Relaxed structures from a DFT study of a Ge dangling bond (backed by two O and one Ge) near the interface of GeO2 on Ge(001) (model 2)

They can include metastable forms and reference structures, such as a clean host or a free molecule. Learned potentials proposed many of the starting structures, and made any amorphous part.

A periodic cell (Ge124H3O64, charge -1), relaxed in r2SCAN:
191
Lattice="11.3532 0 0 0 11.3532 0 -0.3471 0.6245 28.2975" pbc="T T T"
O 11.108 2.511 0.067
Ge 4.567 4.319 0.085
O 6.182 8.174 0.108
Ge 7.633 1.666 0.171
O 0.638 8.362 0.154
O 3.962 9.785 0.32
O 9.855 10.163 0.868
O 9.535 4.507 1.012
Ge 5.19 8.964 1.332
Ge 2.902 5.694 1.418
Ge 5.852 2.826 1.536
Ge 11.063 9.008 1.527
Ge 8.389 5.719 1.636
Ge 8.701 11.338 1.615
Ge 2.241 0.76 1.748
Ge 0.371 2.442 1.741
Ge 1.365 4.41 2.841
Ge 4.114 7.28 2.839
Ge 9.801 7.312 2.844
Ge 6.899 10.149 2.803
Ge 4.186 1.645 2.952
Ge 1.285 10.222 2.989
Ge 9.913 1.502 3.108
Ge 6.961 4.383 3.064
Ge 11.251 5.858 4.234
Ge 5.569 0.178 4.337
Ge 2.709 8.694 4.294
Ge 8.313 8.684 4.26
Ge 8.448 2.992 4.407
Ge 2.795 3.105 4.371
Ge 5.539 5.908 4.353
Ge 11.256 0.127 4.556
Ge 9.88 4.449 5.75
Ge 1.281 7.274 5.721
Ge 4.154 10.094 5.744
Ge 1.379 1.633 5.796
Ge 6.978 1.592 5.785
Ge 4.143 4.506 5.817
Ge 6.993 7.283 5.77
Ge 9.735 10.055 5.792
Ge 2.764 0.184 7.183
Ge 8.381 0.169 7.206
Ge -0.065 3.039 7.195
Ge 5.572 3.047 7.186
Ge 2.698 5.897 7.203
Ge 8.431 5.853 7.16
Ge 5.569 8.697 7.187
Ge 11.198 8.657 7.174
Ge 4.156 1.618 8.61
Ge 9.835 1.603 8.59
Ge 1.313 4.455 8.644
Ge 7.002 4.456 8.598
Ge 9.821 7.245 8.628
Ge 4.149 7.289 8.614
Ge 1.29 10.123 8.557
Ge 6.97 10.125 8.629
Ge 5.571 0.221 10.027
Ge 8.418 3.033 9.999
Ge 5.569 5.855 10.036
Ge 2.715 8.726 9.979
Ge 8.387 8.673 10.017
Ge -0.094 11.543 10.019
Ge 2.739 3.028 10.052
Ge -0.115 5.848 10.063
Ge 6.981 1.662 11.436
Ge 1.341 7.296 11.416
Ge 4.127 10.147 11.394
Ge 9.829 10.088 11.405
Ge 1.314 1.612 11.479
Ge 4.166 4.436 11.493
Ge 9.805 4.423 11.469
Ge 6.963 7.287 11.474
Ge 8.373 11.517 12.749
Ge -0.083 8.679 12.83
Ge 5.499 8.735 12.833
Ge -0.119 3.03 12.902
Ge 8.381 5.845 12.882
Ge 2.751 5.908 12.866
Ge 2.786 11.553 12.866
Ge 5.591 3.049 12.955
Ge 9.752 1.532 14.19
Ge 9.9 7.216 14.248
Ge 1.372 10.079 14.222
Ge 6.917 10.189 14.191
Ge 1.319 4.521 14.277
Ge 4.111 7.353 14.346
Ge 4.219 1.544 14.363
Ge 7 4.485 14.422
Ge 8.271 8.596 15.406
Ge -0.094 11.49 15.503
Ge 2.764 3.071 15.576
Ge 8.31 2.847 15.652
Ge -0.128 5.845 15.813
Ge 5.843 6.301 15.765
Ge 2.671 8.711 15.819
Ge 5.691 11.524 15.854
O 7.11 7.473 16.126
H 3.6 3.935 16.53
Ge 1.154 1.751 16.792
Ge 10.053 3.97 16.921
O 8.819 9.368 16.885
Ge 4.077 10.155 17.223
Ge 1.044 7.468 17.291
Ge 10.359 10.112 17.293
Ge 7.153 1.528 17.375
O 5.244 6.228 17.449
O 0.032 2.942 17.512
O 0.008 8.769 17.905
O 5.899 2.703 18.029
Ge 2.602 0.554 18.349
O 9.213 4.292 18.454
O 4.598 8.968 18.481
O 10.13 11.313 18.525
O 1.676 6.618 18.735
Ge 5.326 7.399 18.771
O 3.308 2.043 19.074
O 7.574 10.463 19.087
Ge 8.631 0.614 19.355
Ge 4.973 2.391 19.47
O 1.713 10.948 19.537
O 6.837 7.773 19.585
O 4.437 6.445 19.968
Ge 9.886 4.208 20.054
O 5.522 0.87 20.157
O 10.802 5.692 20.294
Ge 1.191 5.895 20.259
Ge 7.35 9.287 20.309
O 10.901 2.818 20.401
O 1.918 4.297 20.546
O 5.161 3.641 20.664
O 8.513 3.967 21.091
Ge 5.067 5.309 21.137
O 8.844 8.943 21.15
Ge 1.127 11.239 21.146
Ge 0.984 3.041 21.371
O 10.771 10.99 21.359
O 1.714 1.481 21.598
O 1.61 6.903 21.63
O 6.349 9.984 21.608
O 6.585 5.854 21.803
Ge 5.718 11.597 21.763
O 1.83 9.966 22.093
Ge 9.77 9.903 22.284
Ge 7.914 4.912 22.414
O 4.028 8.313 22.37
O 3.929 5.405 22.462
O 6.519 1.495 22.667
Ge 3.024 6.878 22.655
O 4.238 11.33 22.653
O 9.255 5.896 22.94
Ge 3.366 9.855 22.876
O 0.51 3.6 22.961
O 10.447 8.608 23.238
O 8.817 10.969 23.305
O 7.412 3.936 23.765
Ge 9.37 7.369 23.853
O 7.717 7.963 23.999
Ge 6.716 2.391 24.141
O 0.593 11.088 24.225
O 2.648 6.954 24.371
H 1.29 10.426 24.375
Ge 0.913 3.282 24.623
O 3.001 9.751 24.609
O 2.565 2.709 24.731
Ge 8.461 11.242 24.991
O 7.849 1.523 25.15
O 5.338 2.791 25.133
O 10.212 7.082 25.342
O 0.7 4.827 25.376
O 5.122 8.12 25.38
Ge 3.369 8.201 25.375
Ge 6.828 8.504 25.407
O -0.122 2.141 25.455
O 7.141 10.225 25.563
Ge 0.098 11.778 25.743
Ge 3.809 2.739 25.947
O 9.834 11.158 26.085
Ge 10.772 5.678 26.181
O 9.37 4.677 26.517
O 7.538 7.578 26.711
O 2.537 8.126 26.895
O 3.827 1.296 26.953
O 3.501 4.129 26.976
O 1.25 11.344 26.995
H 6.622 1.804 27.193
O 5.344 6.09 27.638
O 0.17 6.322 27.616
Ge 2.664 11.791 27.973
Ge 9.16 3.86 28.058
Ge 6.601 7.227 28.148
Ge 1.309 7.588 28.063

A periodic cell (Ge124H3O64, net moment 1 μB), relaxed in r2SCAN:
191
Lattice="11.3532 0 0 0 11.3532 0 -0.3471 0.6245 28.2975" pbc="T T T"
O 11.111 2.512 0.068
Ge 4.569 4.321 0.089
O 6.185 8.173 0.105
Ge 7.636 1.667 0.173
O 0.65 8.376 0.162
O 3.963 9.781 0.327
O 9.861 10.167 0.873
O 9.539 4.503 1.02
Ge 5.197 8.963 1.331
Ge 2.906 5.698 1.419
Ge 5.857 2.828 1.538
Ge 11.068 9.012 1.534
Ge 8.394 5.719 1.636
Ge 8.707 11.341 1.619
Ge 2.243 0.757 1.748
Ge 0.375 2.442 1.741
Ge 1.37 4.411 2.841
Ge 4.121 7.28 2.841
Ge 9.807 7.312 2.845
Ge 6.906 10.148 2.804
Ge 4.191 1.642 2.95
Ge 1.29 10.223 2.995
Ge 9.919 1.503 3.112
Ge 6.966 4.383 3.066
Ge 11.258 5.857 4.235
Ge 5.575 0.177 4.338
Ge 2.716 8.693 4.297
Ge 8.32 8.683 4.261
Ge 8.455 2.993 4.409
Ge 2.802 3.105 4.368
Ge 5.546 5.907 4.354
Ge 11.263 0.128 4.56
Ge 1.289 7.271 5.723
Ge 4.162 10.093 5.745
Ge 1.389 1.633 5.797
Ge 6.987 1.59 5.787
Ge 9.889 4.448 5.752
Ge 4.151 4.503 5.817
Ge 7.001 7.281 5.771
Ge 9.743 10.053 5.793
Ge 2.772 0.183 7.184
Ge 8.39 0.164 7.208
Ge -0.056 3.037 7.196
Ge 5.58 3.045 7.187
Ge 2.707 5.894 7.204
Ge 8.439 5.852 7.16
Ge 5.578 8.695 7.187
Ge 11.205 8.655 7.174
Ge 4.166 1.615 8.61
Ge 9.847 1.599 8.59
Ge 1.323 4.451 8.645
Ge 7.011 4.453 8.597
Ge 9.831 7.242 8.629
Ge 4.158 7.285 8.614
Ge 1.298 10.12 8.556
Ge 6.982 10.118 8.631
Ge 8.43 3.031 9.996
Ge 5.579 5.852 10.036
Ge 2.722 8.722 9.976
Ge 8.398 8.667 10.022
Ge -0.086 11.537 10.021
Ge 5.582 11.57 10.025
Ge 2.75 3.024 10.053
Ge -0.104 5.845 10.064
Ge 6.994 1.658 11.431
Ge 1.35 7.294 11.415
Ge 4.139 10.141 11.386
Ge 9.838 10.082 11.411
Ge 1.325 1.606 11.479
Ge 4.176 4.434 11.492
Ge 9.817 4.416 11.468
Ge 6.973 7.278 11.48
Ge -0.076 8.671 12.834
Ge 5.501 8.726 12.83
Ge 8.379 11.513 12.751
Ge -0.106 3.026 12.902
Ge 5.606 3.042 12.949
Ge 8.396 5.835 12.888
Ge 2.763 5.907 12.863
Ge 2.795 11.54 12.861
Ge 9.772 1.513 14.191
Ge 1.393 10.063 14.22
Ge 6.93 10.172 14.187
Ge 1.335 4.518 14.273
Ge 9.908 7.208 14.257
Ge 4.125 7.343 14.349
Ge 4.22 1.55 14.35
Ge 6.994 4.484 14.427
Ge 8.274 8.581 15.412
Ge -0.043 11.498 15.502
Ge 8.395 2.905 15.646
Ge 2.788 3.085 15.578
Ge -0.098 5.848 15.813
Ge 5.851 6.303 15.783
Ge 2.68 8.694 15.822
Ge 5.626 11.45 15.839
O 7.119 7.471 16.162
H 3.628 3.945 16.532
Ge 1.188 1.768 16.798
O 8.829 9.405 16.865
Ge 10.103 3.997 16.961
Ge 7.05 1.605 17.205
Ge 1.062 7.458 17.308
Ge 4.041 10.134 17.268
Ge 10.398 10.09 17.254
O 0.047 2.925 17.543
O 5.234 6.227 17.458
O 0.005 8.752 17.916
O 5.908 2.726 18.035
Ge 2.596 0.559 18.373
O 9.211 4.28 18.466
O 4.594 8.962 18.515
O 10.084 11.309 18.481
O 1.68 6.615 18.753
Ge 5.317 7.386 18.788
Ge 8.504 0.571 19.037
O 3.334 2.026 19.104
O 7.492 10.451 19.067
Ge 4.992 2.395 19.492
O 1.65 10.974 19.528
O 6.837 7.768 19.585
O 4.429 6.437 19.98
Ge 9.863 4.23 20.079
O 5.604 0.895 20.16
O 10.784 5.712 20.287
Ge 1.176 5.894 20.276
Ge 7.333 9.273 20.325
O 10.853 2.825 20.438
O 1.882 4.285 20.542
O 5.182 3.653 20.666
O 8.465 3.992 21.081
O 8.857 8.984 21.106
Ge 5.056 5.315 21.163
Ge 1.094 11.251 21.155
Ge 0.952 3.042 21.392
O 10.733 11.026 21.353
O 1.696 1.487 21.595
O 1.587 6.894 21.649
O 6.342 9.985 21.607
O 6.563 5.873 21.839
Ge 5.706 11.598 21.773
O 1.795 9.958 22.074
Ge 9.762 9.917 22.288
Ge 7.895 4.921 22.433
O 4.001 8.307 22.35
O 3.899 5.393 22.467
O 4.187 11.328 22.581
O 6.506 1.476 22.695
Ge 3.004 6.873 22.67
O 9.246 5.899 22.938
Ge 3.334 9.847 22.855
O 0.499 3.608 22.981
O 10.44 8.605 23.21
O 8.793 10.965 23.306
O 7.405 3.929 23.772
Ge 9.371 7.371 23.857
O 7.722 7.976 23.997
Ge 6.711 2.388 24.164
O 0.577 11.093 24.213
O 2.64 6.962 24.383
H 1.27 10.427 24.36
Ge 0.909 3.283 24.644
O 2.994 9.758 24.591
O 2.558 2.702 24.743
Ge 8.457 11.242 25
O 5.327 2.792 25.137
O 7.856 1.526 25.16
O 10.228 7.088 25.335
O 0.707 4.829 25.395
O 5.119 8.131 25.358
Ge 3.368 8.216 25.377
Ge 6.826 8.507 25.408
O -0.132 2.139 25.461
O 7.134 10.23 25.566
Ge 0.097 11.776 25.742
Ge 3.802 2.736 25.96
O 9.835 11.146 26.082
Ge 10.777 5.688 26.191
O 9.373 4.689 26.523
O 7.535 7.573 26.704
O 2.54 8.149 26.896
O 3.83 1.292 26.963
O 3.496 4.129 26.984
O 1.26 11.337 26.979
H 6.62 1.798 27.202
O 5.343 6.091 27.636
O 0.17 6.34 27.621
Ge 2.663 11.783 27.974
Ge 9.163 3.862 28.059
Ge 6.602 7.224 28.147
Ge 1.316 7.602 28.066

A periodic cell (Ge124H3O64, charge +1), relaxed in r2SCAN:
191
Lattice="11.3532 0 0 0 11.3532 0 -0.3471 0.6245 28.2975" pbc="T T T"
O 11.145 2.55 0.066
Ge 4.58 4.367 0.134
O 6.248 8.197 0.104
Ge 7.669 1.715 0.194
O 0.704 8.467 0.166
O 4.018 9.81 0.336
O 9.901 10.225 0.878
O 9.582 4.541 1.021
Ge 5.26 8.994 1.328
Ge 2.922 5.781 1.388
Ge 11.105 9.067 1.536
Ge 8.747 0.039 1.634
Ge 5.891 2.875 1.56
Ge 8.431 5.752 1.634
Ge 2.283 0.791 1.732
Ge 0.415 2.483 1.734
Ge 1.4 4.468 2.817
Ge 4.158 7.325 2.836
Ge 9.839 7.356 2.837
Ge 6.947 10.189 2.808
Ge 4.221 1.678 2.95
Ge 1.329 10.27 3
Ge 9.965 1.55 3.122
Ge 7.008 4.425 3.08
Ge 11.285 5.895 4.227
Ge 5.603 0.21 4.337
Ge 2.753 8.734 4.294
Ge 8.353 8.721 4.262
Ge 8.493 3.03 4.418
Ge 2.833 3.154 4.354
Ge 5.576 5.946 4.355
Ge -0.05 0.17 4.569
Ge 1.321 7.306 5.715
Ge 4.193 10.129 5.75
Ge 7.015 1.622 5.783
Ge 1.426 1.682 5.8
Ge 4.182 4.537 5.816
Ge 9.924 4.487 5.756
Ge 7.031 7.321 5.776
Ge 9.776 10.091 5.794
Ge 2.806 0.222 7.185
Ge 8.415 0.2 7.209
Ge -0.024 3.077 7.203
Ge 5.61 3.075 7.185
Ge 2.735 5.927 7.2
Ge 8.47 5.886 7.162
Ge 5.605 8.731 7.195
Ge 11.233 8.683 7.169
Ge 1.32 10.153 8.545
Ge 4.205 1.643 8.618
Ge 9.866 1.64 8.591
Ge 7.04 4.484 8.596
Ge 4.179 7.316 8.616
Ge 9.865 7.267 8.634
Ge 7.014 10.15 8.639
Ge 1.358 4.487 8.653
Ge 5.624 0.25 10.043
Ge 8.46 3.076 10.01
Ge 5.603 5.875 10.031
Ge 8.423 8.684 10.023
Ge 2.736 8.754 9.972
Ge -0.078 11.558 10.007
Ge 2.781 3.049 10.053
Ge -0.068 5.876 10.081
Ge 1.329 1.626 11.449
Ge 1.377 7.333 11.44
Ge 9.862 10.094 11.411
Ge 4.157 10.166 11.375
Ge 7.043 1.695 11.456
Ge 4.211 4.455 11.493
Ge 9.849 4.457 11.494
Ge 6.995 7.297 11.479
Ge 5.5 8.727 12.816
Ge 8.424 11.525 12.766
Ge 2.783 11.557 12.823
Ge -0.077 3.03 12.905
Ge 2.804 5.931 12.862
Ge 8.424 5.885 12.919
Ge -0.065 8.703 12.868
Ge 5.646 3.079 12.967
Ge 9.84 1.487 14.225
Ge 1.353 4.547 14.249
Ge 1.437 10.074 14.238
Ge 6.892 10.216 14.151
Ge 4.173 1.587 14.29
Ge 9.914 7.268 14.332
Ge 4.181 7.331 14.374
Ge 7.054 4.515 14.46
Ge 8.232 8.682 15.44
Ge 8.46 2.895 15.643
Ge 2.861 3.186 15.558
Ge 0.146 11.603 15.58
Ge -0.093 5.812 15.813
Ge 5.934 6.341 15.839
Ge 2.688 8.655 15.818
Ge 5.47 11.428 15.769
O 7.124 7.599 16.295
H 3.784 4.051 16.43
O 8.847 9.772 16.81
Ge 1.386 1.873 16.904
Ge 6.962 1.559 17.016
Ge 10.176 3.933 16.986
Ge 1.083 7.388 17.288
Ge 4.02 10.018 17.333
Ge 10.642 10.156 17.353
O 5.297 6.129 17.485
O 0.122 2.903 17.649
O -0.115 8.599 17.863
Ge 8.187 11.087 18.094
O 6.093 2.581 18.195
O 9.178 4.222 18.395
Ge 2.692 0.497 18.474
O 4.509 8.787 18.552
O 9.864 11.081 18.662
O 1.701 6.63 18.766
Ge 5.25 7.224 18.866
O 7.02 10.185 18.998
O 3.643 1.651 19.428
O 1.406 11.046 19.404
Ge 5.258 2.245 19.698
O 6.724 7.569 19.768
O 4.339 6.23 19.984
Ge 9.692 4.367 20.052
O 10.666 5.825 20.114
Ge 1.061 5.881 20.229
O 1.664 4.227 20.415
Ge 7.192 9.13 20.397
O 6.222 1.058 20.551
O 10.53 2.971 20.698
O 5.184 3.576 20.792
O 8.138 4.433 20.8
O 8.826 9.057 20.932
Ge 0.941 11.253 21.096
Ge 4.911 5.212 21.286
Ge 0.772 3.071 21.421
O 10.601 11.085 21.39
O 1.51 1.503 21.501
O 1.378 6.808 21.674
O 6.331 9.835 21.751
O 1.611 9.875 21.918
O 3.977 11.129 21.864
Ge 5.694 11.456 21.909
O 6.265 5.802 22.225
O 3.836 8.157 22.156
Ge 9.657 9.9 22.242
Ge 7.728 4.877 22.429
O 3.608 5.248 22.445
Ge 3.212 9.739 22.567
Ge 2.821 6.786 22.656
O 0.603 3.69 23.035
O 9.096 5.764 23.048
O 10.336 8.525 23.068
O 7.472 3.424 23.338
O 8.701 10.908 23.316
O 5.924 0.908 23.421
Ge 9.32 7.315 23.832
O 7.698 7.982 23.975
O 0.687 11.125 24.174
Ge 6.654 2.238 24.289
O 3.083 9.8 24.338
H 1.463 10.552 24.315
O 2.578 7.012 24.37
Ge 0.999 3.308 24.688
O 2.655 2.735 24.779
Ge 8.493 11.206 25.035
O 7.914 1.496 25.245
O 10.28 7.081 25.25
O 5.455 3.019 25.295
O 5.106 8.17 25.324
Ge 3.364 8.306 25.269
Ge 6.822 8.503 25.403
O -0.056 2.149 25.465
O 0.788 4.837 25.471
O 7.208 10.191 25.669
Ge 0.182 11.781 25.705
Ge 3.876 2.801 26.023
O 9.936 11.106 26.026
Ge 10.827 5.725 26.181
O 9.416 4.735 26.521
O 7.522 7.513 26.662
O 2.5 8.341 26.776
O 1.368 11.352 26.926
O 3.926 1.324 26.979
O 3.47 4.148 27.069
H 6.641 1.806 27.25
O 5.339 6.128 27.649
O 0.185 6.464 27.587
Ge 1.363 7.71 27.998
Ge 2.732 11.811 27.963
Ge 9.2 3.903 28.055
Ge 6.628 7.231 28.142

A periodic cell (Ge124H3O64, charge +1), relaxed in r2SCAN:
191
Lattice="11.3532 0 0 0 11.3532 0 -0.3471 0.6245 28.2975" pbc="T T T"
O 11.093 2.53 0.05
Ge 4.546 4.346 0.096
O 6.216 8.205 0.12
Ge 7.619 1.68 0.164
O 0.627 8.374 0.159
O 3.953 9.782 0.317
O 9.842 10.181 0.864
O 9.517 4.509 1.013
Ge 5.187 8.973 1.325
Ge 2.876 5.691 1.448
Ge 5.845 2.849 1.531
Ge 11.046 9.024 1.525
Ge 8.373 5.729 1.621
Ge 8.686 11.354 1.61
Ge 2.224 0.765 1.726
Ge 0.354 2.451 1.723
Ge 4.103 7.293 2.835
Ge 9.782 7.326 2.835
Ge 6.884 10.166 2.8
Ge 4.168 1.66 2.932
Ge 1.34 4.408 2.853
Ge 1.272 10.238 2.983
Ge 9.9 1.517 3.101
Ge 6.951 4.401 3.062
Ge 11.232 5.872 4.229
Ge 5.552 0.199 4.325
Ge 5.528 5.924 4.348
Ge 2.699 8.711 4.286
Ge 8.298 8.701 4.252
Ge 8.44 3.01 4.401
Ge 2.782 3.11 4.366
Ge 11.246 0.144 4.548
Ge 9.867 4.468 5.748
Ge 1.269 7.29 5.71
Ge 4.141 10.115 5.735
Ge 1.368 1.647 5.793
Ge 6.962 1.611 5.773
Ge 4.13 4.519 5.806
Ge 6.98 7.302 5.765
Ge 9.723 10.073 5.782
Ge 2.752 0.201 7.177
Ge 8.367 0.19 7.194
Ge -0.074 3.059 7.188
Ge 5.561 3.067 7.177
Ge 2.687 5.913 7.191
Ge 8.419 5.875 7.154
Ge 5.556 8.72 7.178
Ge 11.184 8.673 7.162
Ge 1.272 10.141 8.54
Ge 4.147 1.636 8.601
Ge 9.816 1.631 8.578
Ge 1.306 4.473 8.636
Ge 6.988 4.482 8.587
Ge 4.134 7.309 8.602
Ge 9.814 7.261 8.625
Ge 6.965 10.144 8.62
Ge 5.571 0.246 10.016
Ge 2.731 3.048 10.042
Ge 8.413 3.076 9.992
Ge 5.558 5.879 10.024
Ge 2.695 8.746 9.96
Ge 8.377 8.69 10.011
Ge -0.123 11.558 9.995
Ge -0.117 5.865 10.061
Ge 1.28 1.627 11.441
Ge 6.98 1.703 11.419
Ge 1.331 7.323 11.411
Ge 9.814 10.106 11.402
Ge 4.121 10.161 11.359
Ge 4.155 4.464 11.48
Ge 9.799 4.456 11.481
Ge 6.957 7.303 11.471
Ge 8.362 11.553 12.735
Ge -0.104 8.694 12.834
Ge 5.471 8.738 12.812
Ge 2.747 11.557 12.799
Ge -0.126 3.039 12.898
Ge 5.599 3.092 12.939
Ge 2.752 5.943 12.854
Ge 8.39 5.897 12.91
Ge 6.866 10.239 14.141
Ge 9.745 1.527 14.207
Ge 1.297 4.564 14.242
Ge 1.401 10.058 14.193
Ge 4.132 1.602 14.255
Ge 9.892 7.278 14.325
Ge 6.993 4.542 14.436
Ge 4.132 7.353 14.361
Ge 8.217 8.701 15.42
Ge 2.79 3.17 15.522
Ge 0.028 11.55 15.476
Ge 8.393 2.96 15.654
Ge 5.434 11.458 15.737
Ge -0.125 5.836 15.837
Ge 5.886 6.369 15.819
Ge 2.66 8.68 15.816
O 7.091 7.618 16.242
H 3.678 4.001 16.457
Ge 1.249 1.827 16.752
O 8.839 9.695 16.861
Ge 6.938 1.564 16.988
Ge 10.099 3.987 17.024
Ge 1.109 7.377 17.326
Ge 3.992 10.089 17.3
Ge 10.654 10.114 17.319
O 0.045 2.888 17.529
O 5.305 6.198 17.492
O -0.059 8.611 17.923
Ge 8.257 11.149 18.015
Ge 2.612 0.583 18.323
O 6.246 2.466 18.35
O 4.532 8.888 18.517
O 9.263 4.252 18.55
O 9.929 11.122 18.594
O 1.756 6.619 18.792
Ge 5.315 7.349 18.835
O 3.446 2.078 18.859
O 7.108 10.494 19.12
O 1.482 11.134 19.419
Ge 5.022 2.247 19.59
O 6.822 7.786 19.634
O 4.452 6.357 20.003
Ge 9.986 4.156 20.139
O 10.897 5.652 20.316
Ge 1.286 5.862 20.32
O 5.137 0.712 20.406
O 11.032 2.774 20.4
Ge 7.261 9.297 20.399
O 2.031 4.266 20.541
O 5.218 3.557 20.692
O 8.893 9.177 20.952
Ge 1.189 11.281 21.144
O 8.649 3.858 21.202
Ge 5.124 5.225 21.159
Ge 1.102 3.022 21.391
O 10.851 11.074 21.43
O 1.891 1.482 21.579
O 6.677 5.787 21.704
O 1.697 6.825 21.717
O 6.34 9.955 21.733
O 2.048 9.963 21.856
Ge 5.655 11.547 21.983
Ge 9.779 9.98 22.25
Ge 7.97 4.874 22.436
O 4.029 5.303 22.512
O 4.07 8.222 22.46
O 6.505 1.526 22.693
Ge 3.11 6.761 22.753
O 0.585 3.602 22.95
O 9.273 5.914 22.931
Ge 3.365 9.751 22.957
O 10.401 8.611 23.13
O 4.347 11.176 23.068
O 8.787 10.991 23.278
O 7.397 3.96 23.794
Ge 9.359 7.393 23.843
O 7.702 7.98 23.977
Ge 6.728 2.408 24.189
O 0.622 11.061 24.161
H 1.228 10.319 24.359
O 2.772 6.754 24.473
Ge 0.938 3.298 24.633
O 2.755 9.539 24.596
O 2.589 2.732 24.743
Ge 8.486 11.253 24.984
O 7.888 1.538 25.159
O 5.358 2.81 25.18
O 10.231 7.121 25.315
O -0.102 2.124 25.404
O 0.669 4.84 25.364
Ge 3.35 8.101 25.439
O 5.094 8.266 25.369
Ge 6.821 8.53 25.397
O 7.171 10.242 25.559
Ge 0.138 11.764 25.685
Ge 3.817 2.752 25.976
O 9.879 11.134 26.039
Ge 10.748 5.702 26.171
O 9.341 4.707 26.504
O 7.509 7.566 26.682
O 1.285 11.325 26.936
O 3.839 1.305 26.97
O 3.481 4.139 26.998
O 2.562 8.05 26.973
H 6.598 1.799 27.201
O 5.283 6.147 27.631
O 0.128 6.33 27.618
Ge 9.144 3.877 28.043
Ge 2.662 11.784 27.958
Ge 6.583 7.239 28.134
Ge 1.273 7.574 28.103
